Relaxed point defects in NbTi3N4 (I4/mmm)

Each is one defect in a periodic cell, named by the atoms that it adds and removes. Nearby atoms may have rearranged, and its site needn't be the most stable one. Unless it was free, the lattice is the bulk crystal's, which may come from another functional.

One interstitial H atom (HN8Nb2Ti6), relaxed in r2SCAN with the lattice free:
17
Lattice="2.142 -2.142 -4.2934 -0.0182 0.0182 -8.6051 4.3228 4.3228 0" pbc="T T T"
N 4.216 0.099 -10.757
N 2.058 -0.063 -8.736
N 4.379 2.258 -8.736
Nb 4.244 0.071 -8.583
Ti 2.188 2.127 -8.649
H 3.218 1.097 -7.545
N 6.454 2.184 -6.578
Ti 2.156 -0.014 -6.512
Ti 4.33 2.159 -6.512
N 4.322 4.316 -6.498
N 2.162 0.047 -4.357
N 4.268 2.153 -4.357
Nb 6.428 2.21 -4.401
Ti 4.315 4.323 -4.359
Ti 2.125 0.001 -2.219
Ti 4.315 2.19 -2.219
N 2.224 2.091 -2.062
